Relaxed structures: AgHg2InTe4

In AgHg2InTe4, every Ag atom was replaced by Cu or Au. Each began in the structure of AgHg2InTe4, and the atoms and the lattice relaxed within its symmetry.

AgHg2InTe4 (I-42m), relaxed in vdW-DF2 (VASP):
{"group": "I-42m", "cell": {"a": 6.84, "c": 13.602}, "sites": [["Ag", "2a", 0, 0, 0], ["Hg", "4d", 0, 0.5, 0.25], ["In", "2b", 0, 0, 0.5], ["Te", "8i", 0.2482, 0.2482, 0.8792]]}

CuHg2InTe4 (I-42m), relaxed in PBEsol (VASP):
{"group": "I-42m", "cell": {"a": 6.328, "c": 12.786}, "sites": [["Cu", "2a", 0, 0, 0], ["Hg", "4d", 0, 0.5, 0.25], ["In", "2b", 0, 0, 0.5], ["Te", "8i", 0.2319, 0.2319, 0.8833]]}

CuHg2InTe4 (I-42m), relaxed in LDA (ABINIT):
{"group": "I-42m", "cell": {"a": 6.257, "c": 12.635}, "sites": [["Cu", "2a", 0, 0, 0], ["Hg", "4d", 0, 0.5, 0.25], ["In", "2b", 0, 0, 0.5], ["Te", "8i", 0.2313, 0.2313, 0.8831]]}

AuHg2InTe4 (I-42m), relaxed in PBEsol (VASP):
{"group": "I-42m", "cell": {"a": 6.446, "c": 12.931}, "sites": [["Au", "2a", 0, 0, 0], ["Hg", "4d", 0, 0.5, 0.25], ["In", "2b", 0, 0, 0.5], ["Te", "8i", 0.2424, 0.2424, 0.8788]]}

AuHg2InTe4 (I-42m), relaxed in vdW-DF2 (VASP):
{"group": "I-42m", "cell": {"a": 6.808, "c": 13.667}, "sites": [["Au", "2a", 0, 0, 0], ["Hg", "4d", 0, 0.5, 0.25], ["In", "2b", 0, 0, 0.5], ["Te", "8i", 0.2448, 0.2448, 0.8802]]}

AuHg2InTe4 (I-42m), relaxed in LDA (ABINIT):
{"group": "I-42m", "cell": {"a": 6.378, "c": 12.794}, "sites": [["Au", "2a", 0, 0, 0], ["Hg", "4d", 0, 0.5, 0.25], ["In", "2b", 0, 0, 0.5], ["Te", "8i", 0.2426, 0.2426, 0.8784]]}

AuHg2InTe4 (I-42m), held on the lattice of AgHg2InTe4, relaxed in r2SCAN (VASP):
{"group": "I-42m", "cell": {"a": 6.544, "c": 12.996}, "sites": [["Au", "2a", 0, 0, 0], ["Hg", "4d", 0, 0.5, 0.25], ["In", "2b", 0, 0, 0.5], ["Te", "8i", 0.2439, 0.2439, 0.8793]]}

AuHg2InTe4 (I-42m), held on the lattice of AgHg2InTe4, relaxed in PBEsol (VASP):
{"group": "I-42m", "cell": {"a": 6.473, "c": 12.9}, "sites": [["Au", "2a", 0, 0, 0], ["Hg", "4d", 0, 0.5, 0.25], ["In", "2b", 0, 0, 0.5], ["Te", "8i", 0.2424, 0.2424, 0.8789]]}

AuHg2InTe4 (I-42m), held on the lattice of AgHg2InTe4, relaxed in LDA (ABINIT):
{"group": "I-42m", "cell": {"a": 6.396, "c": 12.762}, "sites": [["Au", "2a", 0, 0, 0], ["Hg", "4d", 0, 0.5, 0.25], ["In", "2b", 0, 0, 0.5], ["Te", "8i", 0.2427, 0.2427, 0.8784]]}
